Relaxed surfaces of Ca3AgCoFe3O12 (R3)

Miller indices refer to the conventional cell with roughly a = 5.3 Å, c = 25.9 Å. A slab's termination, or an adsorbate's site, needn't be the most stable one. Unless it was free, the lattice is the bulk crystal's, which may come from another functional.

A (10-17) slab (4 Ag, 12 Ca, 4 Co, 12 Fe and 48 O atoms, net moment 54 μB), relaxed in r2SCAN with the first 30 atoms held:
80
Lattice="5.2816 0 0 -2.6408 13.6736 0 0 0 26.2619" pbc="T T F"
O -1.177 11.476 11.027
Fe 0 10.01 11.239
O 1.2 8.574 11.372
Ca 0 1.931 11.571
O 2.945 1.865 11.608
O -1.499 8.979 11.696
Fe 2.641 7.476 11.964
O 1.486 6.017 12.128
Ca 0 13.067 12.3
O 2.353 13.067 12.301
O -1.166 6.45 12.475
Co 0 4.965 12.661
O 1.144 3.478 12.899
Ca 2.641 10.527 13.033
O 0.299 10.6 12.995
O 3.834 3.889 13.229
Fe 2.641 2.463 13.346
O 1.464 0.984 13.575
Ag 0 8.006 13.741
O 2.321 8.012 13.725
O 4.105 1.373 13.886
Fe 2.641 13.581 14.099
O -1.441 12.144 14.231
Ca 2.641 5.501 14.431
O 0.304 5.436 14.467
O 1.142 12.549 14.555
Fe 0 11.047 14.824
O -1.155 9.588 14.987
Ca 0 2.964 15.16
O 2.353 2.963 15.16
O 0.53 10.217 7.089
O -1.499 7.84 7.662
Fe -0.038 8.818 7.777
O 2.326 0.718 8.106
Ag 0.067 0.799 8.113
O 1.267 7.739 8.249
O 4.109 5.253 8.421
Fe 2.733 6.434 8.431
Ca 0.031 11.968 8.776
O 2.907 12.089 8.77
O 1.398 5.241 8.914
O 4.196 2.555 9.053
Fe -0.006 3.979 9.12
O -0.387 9.59 9.362
Ca 2.598 9.409 9.5
O 1.332 2.799 9.633
Co 2.638 1.368 9.67
O 1.19 13.582 10.066
O 3.001 7.106 10.154
Ca 0.06 6.796 10.266
O 1.195 0.265 10.453
Fe 2.668 12.575 10.459
O 1.448 11.057 10.65
Ag 2.588 4.266 10.727
O -0.385 4.495 10.903
O 1.446 10.069 15.425
Co 2.645 8.587 15.511
O 3.78 7.075 15.747
O 0.311 0.519 15.801
Ca 2.668 0.584 15.754
O 1.232 7.485 16.078
Fe 0.018 6.09 16.19
O 4.097 4.567 16.43
O 1.424 4.943 16.694
O -0.676 11.468 16.708
Fe 2.656 3.503 17.078
Ca -0.014 9.084 17.144
O 3.934 1.996 17.307
O 2.933 8.981 17.332
Ag 2.641 11.088 17.524
Fe 0.112 0.912 17.595
O 1.131 2.444 17.55
Ca 2.709 6.562 17.75
O -0.203 6.512 17.998
Co 0.145 12.272 18.09
O 1.833 13.109 18.084
O -0.875 13.666 18.099
Ca -0.057 4.198 18.435
O 0.845 10.788 18.628
O 2.874 4.242 18.684

A (0001) slab (4 Ag, 12 Ca, 4 Co, 12 Fe and 48 O atoms, net moment 52.7 μB), relaxed in r2SCAN with the first 40 atoms held:
80
Lattice="5.2816 0 0 0 9.1481 0 0 0 32.1151" pbc="T T F"
Fe 2.641 1.525 11.774
Fe 0 6.099 11.774
O 1.464 0.513 12.856
O 4.105 1.011 12.856
Ca 0 3.049 12.857
O 2.353 3.05 12.856
O 4.105 5.087 12.856
O 1.464 5.585 12.856
Ca 2.641 7.623 12.857
O 4.994 7.624 12.856
Fe 0 0 13.959
Fe 2.641 4.574 13.959
O 0.304 1.553 14.942
O 3.834 3.534 14.942
O 1.144 4.061 14.942
O 2.945 6.127 14.942
O 1.193 8.108 14.942
O 3.785 8.635 14.942
Ca 2.641 1.525 15.012
Ca 0 6.099 15.012
Co 0 3.049 16.058
Co 2.641 7.623 16.058
Ag 0 0 17.116
O 2.321 0.006 17.132
O 4.116 2.007 17.132
O 1.486 2.561 17.132
Ag 2.641 4.574 17.116
O 4.961 4.58 17.132
O 1.475 6.581 17.132
O 4.127 7.135 17.132
Fe 2.641 1.525 18.172
Fe 0 6.099 18.172
Ca 0 3.049 19.244
Ca 2.641 7.623 19.244
O 3.783 0.52 19.32
O 1.2 1.038 19.32
O 2.94 3.016 19.32
O 1.142 5.094 19.32
O 3.84 5.612 19.32
O 0.299 7.59 19.32
O 0.021 6.828 6.918
Co 5.178 8.176 7.796
Ag 0.703 5.158 7.904
O 4.349 3.723 8.429
O 3.706 8.72 8.377
Ag 2.754 1.609 8.493
O 2.418 6.254 8.61
O 1.539 3.403 8.703
O 1.177 8.805 8.676
Fe 2.561 7.633 9.625
Fe 0.063 3.076 9.708
Ca 2.748 4.648 10.463
O 3.816 2.532 10.645
O 3.918 6.723 10.666
O 1.057 1.954 10.772
O 0.32 4.572 10.784
O 1.28 7.133 10.823
O 2.922 9.13 10.759
Ca 5.254 9.069 10.9
Fe 5.279 0.006 20.327
Fe 2.64 4.576 20.307
Ca 2.658 1.5 21.199
O 2.324 6.133 21.399
Ca 5.265 6.108 21.424
O 4.091 8.17 21.376
O 4.946 1.524 21.543
O 1.454 3.472 21.529
O 4.108 4.068 21.471
O 1.463 8.674 21.48
Fe 2.646 7.569 22.55
Fe 5.25 3.113 22.597
Ca 5.259 8.877 23.336
Ca 2.595 4.83 23.401
O 3.897 6.725 23.39
O 0.31 4.476 23.541
O 1.356 7.04 23.537
O 3.638 2.802 23.731
O 2.984 9.12 23.682
O 0.808 1.87 23.916
Co 2.499 1.575 24.133

A (01-18) slab (4 Ag, 12 Ca, 4 Co, 12 Fe and 48 O atoms, net moment 53.2 μB), relaxed in r2SCAN with the first 32 atoms held:
80
Lattice="5.2816 0 0 0 14.8942 0 0 0 25.2877" pbc="T T F"
Co 0 1.838 11.327
Ag 2.641 3.694 11.318
O 4.961 3.708 11.328
Fe 0 5.548 11.308
Ca 2.641 7.412 11.311
Fe 0 9.279 11.319
Ca 2.641 11.149 11.33
O 4.994 11.149 11.33
O 0.304 14.866 11.272
Ca 2.641 14.883 11.345
O 0.299 7.429 11.392
Fe 0 13.03 11.358
O 1.486 2.054 12.486
O 3.84 5.809 12.528
O 1.464 9.48 12.499
O 3.785 13.174 12.458
O 4.116 1.6 12.805
O 1.142 5.384 12.825
O 4.105 9.072 12.785
O 1.193 12.743 12.76
Fe 2.641 1.802 13.933
Ca 0 3.666 13.936
Fe 2.641 5.533 13.943
O 2.945 11.121 13.897
Ag 0 14.842 13.943
O 2.94 3.683 14.017
Ca 0 7.403 13.955
O 2.353 7.403 13.954
Fe 2.641 9.285 13.983
Ca 0 11.137 13.97
Co 2.641 12.986 13.952
O 2.321 14.856 13.953
O 4.172 1.757 7.702
O 1.186 5.527 7.668
O 1.09 12.942 7.689
O 4.117 9.125 7.755
Ag 5.263 7.32 8.171
O 2.87 3.72 8.506
O 2.808 11.161 8.585
O 2.448 14.882 8.636
Fe 2.821 1.881 8.739
Co 2.517 5.573 8.715
Fe 2.454 13.014 8.706
Ca 0.048 0.039 8.767
Ca 5.239 3.766 8.785
O 2.248 7.554 8.763
Fe 2.768 9.242 8.784
Ca 5.192 11.204 8.752
O 4.075 5.8 9.639
O 1.135 1.992 9.676
O 4.121 13.149 9.696
O 1.124 9.592 9.848
O 3.834 1.603 10.244
O 1.482 12.841 10.244
O 1.423 5.338 10.254
O 3.703 9.196 10.313
O 4.136 5.717 15.034
O 1.165 9.37 14.984
O 4.145 13.235 14.976
O 1.21 2.039 15.067
O 1.509 5.361 15.545
O 3.873 8.956 15.498
O 3.784 1.669 15.635
O 1.474 12.724 15.626
Ca 2.687 3.6 16.539
Ca 2.565 7.343 16.495
Co 0.095 9.312 16.533
Fe 5.097 12.971 16.493
Ca 2.558 14.777 16.487
Fe 0.163 1.787 16.57
Fe 5.11 5.552 16.591
O 4.85 11.104 16.554
O 5.106 3.661 16.668
O 0.26 7.326 16.722
O 0.192 14.79 16.762
Ag 2.588 11.284 17.138
O 1.444 9.534 17.526
O 1.512 1.865 17.61
O 3.725 5.609 17.581
O 3.74 13.066 17.58

A (10-11) slab (3 Ag, 9 Ca, 3 Co, 9 Fe and 36 O atoms, net moment 40.7 μB), relaxed in r2SCAN with the first 23 atoms held:
60
Lattice="5.2816 0 0 -2.6408 8.6825 0 0 0 28.2886" pbc="T T F"
O 3.785 2.68 11.773
Ca 2.641 7.093 12.013
O 0.299 7.173 12.032
O 1.193 2.773 12.291
Co 2.641 3.956 12.573
O -1.155 5.099 12.864
Ca 2.641 0.804 13.135
O 4.994 0.804 13.135
O 1.475 5.196 13.41
Fe 0 6.305 13.702
O -1.441 7.521 13.98
O 2.945 3.12 14.242
Ca 0 3.194 14.257
O 1.142 7.612 14.49
Fe 0 0.006 14.826
O 1.464 1.162 15.141
O -0.32 5.548 15.38
Ag 2.641 5.533 15.389
O 4.105 1.249 15.632
Fe 2.641 2.425 15.943
O 1.144 3.483 16.276
Ca 0 7.896 16.516
O -2.342 7.976 16.535
O 4.412 1.885 7.569
O 2.82 6.536 7.641
Ca -0.17 6.303 7.859
O 1.233 4.374 8.107
Co -0.027 3.169 8.23
O 3.904 4.349 8.663
O -0.274 8.621 8.7
Ca 2.623 8.636 8.715
Fe 2.57 5.536 9.116
O 1.241 6.731 9.597
O 0.498 2.25 9.693
Ca 2.773 2.332 9.688
O -1.398 6.667 10.012
Fe -0.034 7.915 10.343
O 4.082 0.435 10.629
O 2.286 4.635 10.763
Ag -0.007 4.734 10.921
O 1.416 0.371 11.155
Fe 0.009 1.632 11.48
O 3.838 3.546 16.857
Co 0.026 4.758 17.076
O 1.476 5.954 17.27
Ca -0.015 1.529 17.582
O 2.316 1.58 17.61
O -1.155 5.945 17.961
Fe 2.585 7.054 18.285
O 1.229 8.333 18.518
O 0.52 3.796 18.687
Ca 2.836 4.032 18.934
O -1.369 8.318 19.141
Fe 2.603 0.807 19.275
O 4.097 1.969 19.637
O 2.216 6.22 19.725
Ag -0.083 6.331 20.033
Fe 0.104 3.022 20.217
O 1.607 2.082 20.294
O -0.744 4.294 20.906

A (2-1-13) slab (5 Ag, 15 Ca, 5 Co, 15 Fe and 60 O atoms, net moment 68.6 μB), relaxed in r2SCAN with the first 36 atoms held:
100
Lattice="9.0752 0 0 1.5369 9.018 0 0 0 27.998" pbc="T T F"
O 4.537 8.015 11.681
Ca 9.091 7.731 11.795
O 8.487 3.227 12.058
Fe 7.569 4.897 12.111
O 6.751 6.576 12.112
Ag 6.062 2.06 12.423
O 1.538 1.805 12.557
O 2.39 6.806 12.556
Co 6.09 8.242 12.736
O 8.313 0.624 12.919
O 9.151 5.646 12.864
Ca 4.593 5.404 13.044
O 3.842 0.863 13.355
Fe 3.089 2.567 13.355
O 2.222 4.261 13.406
Ca 3.075 8.756 13.68
O 6.938 4.515 13.828
O 7.616 8.477 13.838
Fe 1.543 5.924 14
O 4.537 3.375 14.204
O 5.202 7.367 14.158
Ca 9.091 3.091 14.318
Fe 7.569 0.257 14.635
O 6.751 1.936 14.636
O 10.024 7.605 14.581
Ag 7.599 6.438 14.946
O 2.39 2.166 15.079
O 3.074 6.183 15.08
Co 6.09 3.602 15.259
O 9.151 1.006 15.387
O 9.85 5.002 15.442
Ca 4.593 0.764 15.567
O 5.379 5.241 15.878
Fe 4.626 6.945 15.878
O 3.759 8.639 15.929
Ca 3.075 4.116 16.204
O 10.14 7.004 7.624
O 8.857 2.23 7.755
O 2.112 1.213 7.863
Co 4.691 8.855 8.058
O 9.724 4.596 8.221
Ca 2.935 5.627 8.231
Fe 1.275 2.871 8.353
O 6.358 8.635 8.474
Ca 0.009 0.049 8.629
O 5.332 4.645 8.799
Fe 9.256 6.278 8.915
O 3.672 7.681 8.907
O 2.87 3.555 9.025
Ca 7.424 3.389 9.257
O 5.246 2.042 9.453
O 8.605 7.928 9.465
Fe 6.035 0.484 9.652
Ag 6.186 6.572 9.755
O 0.908 2.35 10.126
Co 4.552 3.818 10.097
O 1.64 6.393 10.107
O 7.619 1.284 10.23
O 8.281 5.329 10.238
Ca 2.98 1.114 10.658
O 3.901 5.595 10.761
Fe 3.119 7.194 10.901
O 2.242 8.873 10.851
Ca 1.512 4.344 11.197
O 5.367 0.09 11.321
O 6.132 4.073 11.291
Fe 9.055 1.533 11.501
O 3.687 3.063 11.55
Fe 1.552 1.276 16.512
O 7.559 3.81 16.471
O 8.431 8.916 16.542
O 5.024 2.749 16.635
Ca 1.407 7.475 16.77
O 5.985 7.753 16.795
O 8.355 6.336 17.052
O 0.755 2.858 17.229
Fe 9.147 4.743 17.15
O 2.982 1.578 17.733
O 1.735 5.363 17.697
Co 7.639 8.058 17.915
O 0.871 0.088 17.955
Ag 7.763 2.305 17.972
Ca 6.31 5.263 18.06
O 4.153 6.297 18.195
Fe 4.689 2.34 18.315
O 5.215 0.72 18.565
Ca 4.741 8.482 18.776
O 3.604 3.782 18.89
O 8.563 4.616 18.877
O 6.057 3.094 18.989
O 9.28 8.018 19.006
Fe 2.984 5.449 19.198
O 6.817 7.232 19.156
Ca 1.489 2.692 19.456
Fe 1.78 8.956 19.579
O 8.515 1.431 19.707
Ag 9.628 6.169 19.858
O 2.354 7.143 19.996
O 1.692 0.498 20.314
O 1.83 4.722 20.432
